Relaxed surfaces of Si3Ru4Zn2 (I4/mmm)

Miller indices refer to the conventional cell with roughly a = 2.9 Å, c = 26.9 Å. A slab's termination, or an adsorbate's site, needn't be the most stable one. Unless it was free, the lattice is the bulk crystal's, which may come from another functional.

A (001) slab (4 Ru, 3 Si and 2 Zn atoms), relaxed in r2SCAN:
9
Lattice="2.918 0 0 0 2.918 0 0 0 26.2875" pbc="T T F"
Zn 0 0 7.29
Ru 1.459 1.459 8.862
Si 0 0 10.159
Ru 1.459 1.459 11.711
Si 0 0 13.144
Ru 1.459 1.459 14.577
Si 0 0 16.128
Ru 1.459 1.459 17.425
Zn 0 0 18.997
